Relaxed point defects in TiWC2 (P63/mmc)

Each is one defect in a periodic cell, named by the atoms that it adds and removes. Nearby atoms may have rearranged, and its site needn't be the most stable one. Unless it was free, the lattice is the bulk crystal's, which may come from another functional.

Cu in place of one Ti atom (C72CuTi35W36), relaxed in r2SCAN:
144
Lattice="-8.9906 0 0 4.4953 -7.7861 0 0 0 20.9174" pbc="T T T"
C -2.997 -5.191 0.001
C 0 -5.191 0.001
C 2.997 -5.191 0.001
C -4.495 -2.595 0.001
C -1.498 -2.595 0.001
C 1.498 -2.595 0.001
C -5.994 0 0.001
C -2.997 0 0.001
C 0 0 0.001
Ti -2.997 -6.921 1.269
Ti 0 -6.921 1.27
Ti 2.997 -6.921 1.269
Ti -4.495 -4.326 1.269
Ti -1.499 -4.326 1.269
Ti 1.499 -4.326 1.269
Ti -5.994 -1.73 1.27
Ti -2.997 -1.73 1.27
Ti 0 -1.73 1.269
C -4.495 -6.056 2.543
C -1.498 -6.056 2.542
C 1.498 -6.056 2.542
C -5.994 -3.46 2.542
C -2.997 -3.46 2.542
C 0 -3.46 2.542
C -7.492 -0.865 2.542
C -4.495 -0.865 2.543
C -1.498 -0.865 2.542
W -2.997 -5.191 3.823
W 0 -5.191 3.822
W 2.997 -5.191 3.823
W -4.495 -2.595 3.823
W -1.498 -2.595 3.822
W 1.498 -2.595 3.822
W -5.994 0 3.823
W -2.997 0 3.823
W 0 0 3.823
C -4.495 -6.056 5.228
C -1.499 -6.056 5.225
C 1.499 -6.056 5.225
C -5.993 -3.46 5.225
C -2.997 -3.46 5.225
C 0 -3.46 5.226
C -7.492 -0.865 5.225
C -4.495 -0.865 5.226
C -1.499 -0.865 5.225
W -2.996 -5.19 6.634
W 0 -5.193 6.63
W 2.996 -5.19 6.634
W -7.49 -2.594 6.63
W -4.495 -2.595 6.633
W -1.5 -2.594 6.63
W -5.993 0 6.633
W -2.997 0 6.633
W 0 -0.001 6.634
C -4.495 -6.056 7.917
C -1.495 -6.055 7.912
C 1.495 -6.055 7.912
C -5.996 -3.458 7.912
C -2.994 -3.458 7.912
C 0 -3.46 7.908
C -7.491 -0.869 7.912
C -4.495 -0.865 7.917
C -1.499 -0.869 7.912
Ti -2.999 -6.92 9.194
Ti 0 -6.918 9.199
Ti 2.999 -6.92 9.194
Ti -4.495 -4.328 9.194
Ti -1.497 -4.325 9.205
Ti 1.497 -4.325 9.205
Ti -5.997 -1.732 9.199
Ti -2.994 -1.732 9.199
Ti 0 -1.732 9.205
C -2.966 -5.173 10.418
C 2.966 -5.173 10.418
C 0 -0.036 10.418
C -1.507 -7.781 10.466
C 1.507 -7.781 10.466
C 0 -5.192 10.46
C -7.491 -2.595 10.46
C -4.495 -2.605 10.466
C -1.499 -2.595 10.46
Cu -4.495 -6.056 11.511
Ti -1.534 -6.054 11.734
Ti 1.534 -6.054 11.734
Ti -5.977 -3.492 11.734
Ti -3.013 -3.492 11.734
Ti 0 -3.46 11.735
Ti -4.495 -0.865 11.741
Ti -7.511 -0.835 11.734
Ti -1.48 -0.835 11.734
C -3.007 -6.915 13.026
C 0 -6.921 13.009
C 3.007 -6.915 13.026
C -4.495 -4.338 13.026
C -1.507 -4.331 13.004
C 1.507 -4.331 13.004
C -5.994 -1.73 13.009
C -2.997 -1.73 13.009
C 0 -1.72 13.004
W -4.495 -7.782 14.287
W -5.99 -5.193 14.287
W -3.001 -5.193 14.287
W 0 -5.192 14.284
W -7.491 -2.595 14.284
W -4.495 -2.591 14.289
W -1.499 -2.595 14.284
W -5.99 -0.002 14.289
W -3.001 -0.002 14.289
C -2.998 -6.921 15.696
C 0 -6.921 15.698
C 2.998 -6.921 15.696
C -4.495 -4.326 15.696
C -1.5 -4.326 15.694
C 1.5 -4.326 15.694
C -5.994 -1.73 15.698
C -2.997 -1.73 15.698
C 0 -1.729 15.694
W 4.495 -7.785 17.098
W -2.998 -5.191 17.098
W 0 -5.19 17.095
W 2.998 -5.191 17.098
W -4.495 -2.595 17.098
W -1.498 -2.596 17.095
W 1.498 -2.596 17.095
W -5.994 0 17.098
W -2.997 0 17.098
C -2.996 -6.921 18.378
C 0 -6.921 18.377
C 2.996 -6.921 18.378
C -4.495 -4.325 18.378
C -1.498 -4.325 18.376
C 1.498 -4.325 18.376
C -5.993 -1.73 18.377
C -2.997 -1.73 18.377
C 0 -1.731 18.376
Ti -4.495 -6.056 19.649
Ti -1.499 -6.056 19.649
Ti 1.499 -6.056 19.649
Ti -5.994 -3.461 19.649
Ti -2.997 -3.461 19.649
Ti 0 -3.46 19.649
Ti -7.492 -0.865 19.649
Ti -1.498 -0.865 19.649
Ti -4.495 -0.865 19.65

Cu in place of one W atom (C72CuTi36W35), relaxed in r2SCAN:
144
Lattice="-8.9906 0 0 4.4953 -7.7861 0 0 0 20.9174" pbc="T T T"
C -4.493 -7.785 0.025
C -5.99 -5.19 0.006
C -2.997 -5.19 0.006
C 0.002 -5.19 0.007
C -7.49 -2.593 0.006
C -4.494 -2.594 0.005
C -1.497 -2.593 0.005
C -5.993 0 0.006
C -2.994 0 0.005
Ti -2.997 -6.921 1.295
Ti 0.002 -6.916 1.265
Ti 3 -6.921 1.295
Ti -4.494 -4.317 1.255
Ti -1.493 -4.327 1.265
Ti 1.497 -4.327 1.265
Ti -5.985 -1.733 1.255
Ti -3.001 -1.733 1.255
Ti 0.002 -1.728 1.295
C -1.504 -6.059 2.548
C 1.507 -6.059 2.548
C -5.997 -3.462 2.55
C -2.991 -3.462 2.55
C 0.002 -3.452 2.548
C -4.494 -0.859 2.55
C -4.494 -6.013 2.562
C -7.454 -0.886 2.562
C -1.534 -0.886 2.562
Cu -0.001 -0.001 3.675
W -5.983 -5.18 3.82
W -3.004 -5.18 3.82
W 0.002 -5.19 3.825
W -7.477 -2.592 3.82
W -4.494 -2.594 3.84
W -1.51 -2.592 3.82
W -5.988 -0.012 3.82
W -3 -0.012 3.82
C -1.502 -6.058 5.214
C 1.505 -6.058 5.215
C -5.982 -3.454 5.242
C -3.006 -3.454 5.242
C 0.001 -3.454 5.214
C -4.494 -0.876 5.242
C -4.494 -5.958 5.295
C -7.407 -0.913 5.295
C -1.58 -0.913 5.295
W -4.494 -7.785 6.521
W -5.991 -5.179 6.636
W -2.996 -5.179 6.636
W 0.002 -5.19 6.647
W -7.481 -2.599 6.636
W -4.494 -2.594 6.643
W -1.507 -2.599 6.636
W -5.983 -0.005 6.636
W -3.004 -0.005 6.636
C -4.494 -6.062 7.89
C -1.494 -6.053 7.919
C 1.498 -6.053 7.919
C -5.995 -3.461 7.923
C -2.992 -3.461 7.923
C 0.002 -3.462 7.919
C -7.497 -0.861 7.89
C -4.494 -0.86 7.923
C -1.491 -0.861 7.89
Ti -2.996 -6.92 9.171
Ti 0.002 -6.922 9.186
Ti 3 -6.92 9.171
Ti -4.493 -4.325 9.187
Ti -1.498 -4.323 9.186
Ti 1.502 -4.323 9.186
Ti -5.992 -1.729 9.187
Ti -2.995 -1.729 9.187
Ti 0.002 -1.728 9.171
C -4.493 -7.785 10.448
C -1.5 -7.784 10.456
C 1.504 -7.784 10.456
C -5.991 -5.193 10.456
C -2.996 -5.193 10.456
C 0.002 -5.19 10.46
C -7.492 -2.592 10.456
C -4.493 -2.594 10.455
C -1.494 -2.592 10.456
Ti -4.493 -6.056 11.721
Ti -1.497 -6.055 11.724
Ti 1.501 -6.055 11.724
Ti -5.993 -3.46 11.727
Ti -2.994 -3.46 11.727
Ti 0.002 -3.459 11.724
Ti -7.491 -0.863 11.721
Ti -4.493 -0.863 11.727
Ti -1.495 -0.863 11.721
C -2.996 -6.92 13.001
C 0.002 -6.92 13.002
C 3 -6.92 13.001
C -4.493 -4.325 13.001
C -1.497 -4.324 13.002
C 1.5 -4.324 13.002
C -5.992 -1.729 13.001
C -2.994 -1.729 13.001
C 0.002 -1.728 13.001
W -4.494 -7.785 14.284
W -5.992 -5.19 14.283
W -2.995 -5.19 14.283
W 0.002 -5.19 14.283
W -7.49 -2.594 14.283
W -4.493 -2.594 14.283
W -1.497 -2.594 14.283
W -5.992 0.001 14.283
W -2.995 0.001 14.283
C -2.996 -6.92 15.691
C 0.002 -6.92 15.691
C 2.999 -6.92 15.691
C -4.493 -4.324 15.691
C -1.497 -4.325 15.691
C 1.5 -4.325 15.691
C -5.991 -1.73 15.691
C -2.996 -1.73 15.691
C 0.002 -1.729 15.691
W -4.493 -7.785 17.1
W -5.991 -5.189 17.098
W -2.995 -5.19 17.098
W 0.002 -5.19 17.099
W -7.49 -2.594 17.098
W -4.493 -2.594 17.093
W -1.497 -2.594 17.098
W -5.992 0.001 17.098
W -2.995 0.001 17.098
C -2.995 -6.92 18.381
C 0.002 -6.921 18.378
C 2.999 -6.92 18.381
C -4.493 -4.326 18.378
C -1.497 -4.324 18.378
C 1.501 -4.324 18.378
C -5.993 -1.729 18.378
C -2.994 -1.729 18.378
C 0.002 -1.729 18.381
Ti -5.996 -3.462 19.645
Ti -2.991 -3.462 19.645
Ti -4.493 -0.859 19.645
Ti -4.493 -6.057 19.657
Ti -1.5 -6.057 19.652
Ti 1.503 -6.057 19.652
Ti 0.002 -3.456 19.652
Ti -7.492 -0.863 19.657
Ti -1.495 -0.863 19.657

Cu in place of one C atom (C71CuTi36W36), relaxed in r2SCAN:
144
Lattice="-8.9906 0 0 4.4953 -7.7861 0 0 0 20.9174" pbc="T T T"
C -2.998 -5.192 0
C 2.998 -5.192 0
C -4.495 -2.595 0.006
C -1.498 -2.594 0
C 1.498 -2.594 0
C -5.995 0 0
C -2.995 0 0
Cu 0 0 0
Ti 0 -6.931 1.249
Ti -1.507 -4.321 1.249
Ti 1.507 -4.321 1.249
Ti -4.495 -4.335 1.271
Ti -6.002 -1.726 1.271
Ti -2.989 -1.726 1.271
Ti -2.879 -6.853 1.397
Ti 2.879 -6.853 1.397
Ti 0 -1.866 1.397
C -4.495 -6.052 2.559
C -1.481 -6.046 2.576
C 1.481 -6.046 2.576
C -5.991 -3.459 2.552
C -3 -3.459 2.552
C 0 -3.481 2.576
C -7.489 -0.867 2.559
C -4.495 -0.869 2.552
C -1.502 -0.867 2.559
W -5.992 -5.183 3.846
W -2.998 -5.183 3.846
W 0 -5.191 3.847
W -7.485 -2.598 3.846
W -4.495 -2.595 3.836
W -1.506 -2.598 3.846
W -5.988 -0.005 3.846
W -3.003 -0.005 3.846
W 0 0 3.835
C -4.495 -6.054 5.243
C -1.499 -6.056 5.247
C 1.499 -6.056 5.247
C -5.989 -3.458 5.246
C -3.002 -3.458 5.246
C 0 -3.459 5.247
C -7.491 -0.866 5.243
C -4.495 -0.871 5.246
C -1.5 -0.866 5.243
W 0 0 6.647
W -2.997 -5.19 6.651
W 0 -5.191 6.651
W 2.997 -5.19 6.651
W -4.495 -2.595 6.651
W -1.499 -2.595 6.651
W 1.499 -2.595 6.651
W -5.993 -0.001 6.651
W -2.997 -0.001 6.651
C -4.495 -6.057 7.926
C -1.499 -6.056 7.928
C 1.499 -6.056 7.928
C -5.994 -3.46 7.928
C -2.997 -3.46 7.928
C 0 -3.46 7.928
C -7.493 -0.865 7.926
C -4.495 -0.865 7.928
C -1.498 -0.865 7.926
Ti -2.997 -6.921 9.194
Ti 0 -6.921 9.194
Ti 2.997 -6.921 9.194
Ti -4.495 -4.325 9.194
Ti -1.499 -4.325 9.194
Ti 1.499 -4.325 9.194
Ti -5.993 -1.73 9.194
Ti -2.997 -1.73 9.194
Ti 0 -1.73 9.194
C -2.997 -5.191 10.459
C 0 -5.191 10.459
C 2.997 -5.191 10.459
C -4.495 -2.595 10.459
C -1.498 -2.595 10.459
C 1.498 -2.595 10.459
C -5.994 0 10.459
C -2.996 0 10.459
C 0 0 10.459
Ti -4.495 -6.056 11.724
Ti -1.498 -6.056 11.723
Ti 1.498 -6.056 11.723
Ti -5.994 -3.461 11.723
Ti -2.997 -3.461 11.723
Ti 0 -3.461 11.723
Ti -7.492 -0.865 11.724
Ti -4.495 -0.865 11.723
Ti -1.498 -0.865 11.724
C -2.998 -6.921 12.991
C 0 -6.921 12.99
C 2.998 -6.921 12.991
C -4.495 -4.326 12.99
C -1.498 -4.326 12.99
C 1.498 -4.326 12.99
C -5.994 -1.73 12.99
C -2.997 -1.73 12.99
C 0 -1.729 12.991
W -2.996 -5.191 14.266
W 0 -5.191 14.267
W 2.996 -5.191 14.266
W -4.495 -2.595 14.266
W -1.498 -2.596 14.266
W 1.498 -2.596 14.266
W -5.993 0.001 14.266
W -2.997 0.001 14.266
W 0 0 14.27
C -2.995 -6.92 15.675
C 0 -6.915 15.672
C 2.995 -6.92 15.675
C -4.495 -4.327 15.67
C -1.493 -4.329 15.672
C 1.493 -4.329 15.672
C -5.995 -1.73 15.67
C -2.996 -1.73 15.67
C 0 -1.732 15.675
W -1.492 -7.781 17.071
W 1.492 -7.781 17.071
W -2.989 -5.188 17.071
W 0 -5.191 17.081
W 2.989 -5.188 17.071
W -4.495 -2.595 17.07
W -1.497 -2.603 17.071
W 1.497 -2.603 17.071
W 0 0 17.082
C -4.495 -4.305 18.342
C -5.976 -1.74 18.342
C -3.014 -1.74 18.342
C -2.994 -6.919 18.359
C 0 -6.917 18.365
C 2.994 -6.919 18.359
C -1.495 -4.327 18.365
C 1.495 -4.327 18.365
C 0 -1.734 18.359
Ti -4.495 -5.92 19.521
Ti -7.375 -0.933 19.521
Ti -1.616 -0.933 19.521
Ti -1.507 -6.06 19.646
Ti 1.507 -6.06 19.646
Ti 0 -3.451 19.646
Ti -6.002 -3.465 19.668
Ti -2.988 -3.465 19.668
Ti -4.495 -0.855 19.668
C 0 -5.191 20.911
